Relaxed structures from a DFT study of the rock-salt TiN(001) / Al-terminated θ-CuAl2(110) junction

They can include metastable forms and reference structures, such as a clean host or a free molecule. Learned potentials proposed many of the starting structures, and made any amorphous part.

One of the parted halves (Al50Cu30), relaxed in r2SCAN with the first 35 atoms held:
80
Lattice="8.4105 0 0 -4.3149 12.4412 0 0 0 34" pbc="T T F"
Al -0.004 0.758 22.981
Al 4.179 3.246 22.981
Al -0.048 5.734 22.981
Al 4.136 8.222 22.981
Al -0.092 10.711 22.981
Al 5.651 0.703 24.336
Al 2.752 0.812 24.336
Al 1.424 3.192 24.336
Al 6.935 3.3 24.336
Al 5.607 5.68 24.336
Al 2.708 5.788 24.336
Al 1.38 8.168 24.336
Al -1.519 8.277 24.336
Al -2.847 10.656 24.336
Al 2.664 10.765 24.336
Al -0.004 0.758 25.691
Al 4.179 3.246 25.691
Al -0.048 5.734 25.691
Al 4.136 8.222 25.691
Al -0.092 10.711 25.691
Cu 4.201 0.758 26.427
Cu 6.293 2.002 26.438
Cu -0.026 3.246 26.427
Cu 2.066 4.49 26.438
Cu 4.157 5.734 26.427
Cu -2.161 6.978 26.438
Cu -0.07 8.222 26.427
Cu 2.022 9.466 26.438
Cu 4.114 10.711 26.427
Cu -2.205 11.955 26.438
Al 2.088 2.002 27.175
Al 6.271 4.49 27.175
Al 2.044 6.978 27.175
Al -2.183 9.467 27.175
Al 2 11.955 27.175
Al -0.001 0.753 17.681
Al 4.183 3.241 17.683
Al -0.044 5.729 17.681
Al 4.14 8.217 17.682
Al -0.087 10.705 17.68
Cu 4.205 0.752 18.11
Cu 6.296 1.997 18.122
Cu -0.022 3.241 18.111
Cu 2.07 4.485 18.125
Cu 4.162 5.729 18.112
Cu -2.157 6.974 18.123
Cu -0.065 8.218 18.11
Cu 2.026 9.46 18.125
Cu 4.117 10.705 18.108
Cu -2.201 11.949 18.12
Al -2.179 9.463 18.75
Al 2.003 11.949 18.749
Al 2.091 1.996 18.751
Al 6.276 4.486 18.751
Al 2.048 6.972 18.75
Al -0.676 1.962 20.199
Al 4.856 2.034 20.198
Al 0.629 4.521 20.199
Al 3.508 4.451 20.2
Al -0.72 6.941 20.2
Al 4.813 7.012 20.199
Al 3.464 9.428 20.2
Al 0.585 9.498 20.199
Al -0.766 11.918 20.198
Al -3.643 11.987 20.197
Al 2.088 2.002 21.507
Al 6.271 4.49 21.507
Al 2.044 6.978 21.507
Al -2.182 9.467 21.506
Al 1.999 11.954 21.506
Cu 4.201 0.757 22.269
Cu 6.293 2.001 22.262
Cu -0.027 3.245 22.269
Cu 2.066 4.49 22.263
Cu 4.158 5.734 22.269
Cu -2.161 6.978 22.263
Cu -0.069 8.222 22.27
Cu 2.022 9.467 22.263
Cu 4.114 10.711 22.268
Cu -2.205 11.955 22.262
